Relaxed structures: Fm-3m Co(100) on Fm-3m LuS(100)

5 cells of Co(100) on 2 of LuS(100), with [031] along [001]; the film is strained by −3.6% and −3.6% in the plane and +3.9% along its normal. The learned potential PET-MAD placed the film on the substrate, for up to three pairs of terminations. DFT then relaxed up to 6 Å on each side of the interface, with the rest of the substrate held and the rest of the film rigid, and the same atoms of each slab alone.

The interface (Co35Lu10S10), relaxed in r2SCAN+rVV10:
55
Lattice="3.7756 3.7756 0 -3.7756 3.7756 0 0 0 38.4" pbc="T T F"
S -1.885 1.886 6.913
S -1.885 5.662 6.913
Lu -3.773 3.773 7.234
Lu 0.002 3.773 7.234
Lu -1.887 1.888 9.736
Lu -1.887 5.663 9.736
S 0 0.001 9.797
S 0 3.777 9.797
Lu 0 0 12.433
S -1.888 1.888 12.433
S 1.888 1.888 12.433
Lu 0 3.776 12.433
Lu 1.887 1.888 15.094
Lu 1.886 5.663 15.094
S -0.001 0.001 15.172
S -0.002 3.776 15.188
S 1.886 1.891 17.74
S 1.884 5.662 17.74
Lu -0.005 3.777 18.183
Lu -0.001 0.002 18.259
Co 0.739 2.26 20.534
Co -1.55 3.06 20.539
Co 1.541 4.555 20.523
Co -0.756 5.351 20.528
Co -0.003 0.03 20.73
Co -0.004 3.808 22.326
Co -0.758 1.563 22.401
Co 2.238 3.054 22.399
Co -2.248 4.56 22.403
Co 0.748 6.05 22.401
Co -0.005 0.031 24.192
Co 0.746 2.301 24.206
Co -1.511 3.056 24.206
Co 1.502 4.558 24.206
Co -0.756 5.314 24.206
Co -0.76 1.542 26.023
Co 2.26 3.052 26.023
Co -0.005 3.807 26.023
Co -2.27 4.562 26.023
Co 0.75 6.072 26.023
Co -0.005 0.032 27.843
Co 0.75 2.297 27.843
Co -1.515 3.052 27.843
Co 1.505 4.562 27.843
Co -0.76 5.317 27.843
Co -0.76 1.542 29.663
Co 2.26 3.052 29.663
Co -0.005 3.807 29.663
Co -2.27 4.562 29.663
Co 0.75 6.072 29.663
Co -0.005 0.032 31.483
Co 0.75 2.297 31.483
Co -1.515 3.052 31.483
Co 1.505 4.562 31.483
Co -0.76 5.317 31.483

The strained slab of Fm-3m Co(100) alone (Co35), relaxed in r2SCAN+rVV10:
35
Lattice="3.7756 3.7756 0 -3.7756 3.7756 0 0 0 24" pbc="T T F"
Co -0.005 0.032 6.572
Co 0.75 2.297 6.572
Co -1.516 3.052 6.572
Co 1.505 4.562 6.572
Co -0.76 5.317 6.572
Co -0.761 1.542 8.343
Co 2.26 3.052 8.343
Co -0.005 3.807 8.343
Co -2.271 4.562 8.343
Co 0.75 6.073 8.343
Co -0.005 0.032 10.178
Co 0.75 2.297 10.178
Co -1.516 3.052 10.178
Co 1.505 4.562 10.178
Co -0.761 5.318 10.178
Co -0.761 1.542 12
Co 2.26 3.052 12
Co -0.005 3.807 12
Co -2.271 4.562 12
Co 0.75 6.073 12
Co -0.005 0.032 13.82
Co 0.75 2.297 13.82
Co -1.516 3.052 13.82
Co 1.505 4.562 13.82
Co -0.761 5.318 13.82
Co -0.761 1.542 15.64
Co 2.26 3.052 15.64
Co -0.005 3.807 15.64
Co -2.271 4.562 15.64
Co 0.75 6.073 15.64
Co -0.005 0.032 17.46
Co 0.75 2.297 17.46
Co -1.516 3.052 17.46
Co 1.505 4.562 17.46
Co -0.761 5.318 17.46
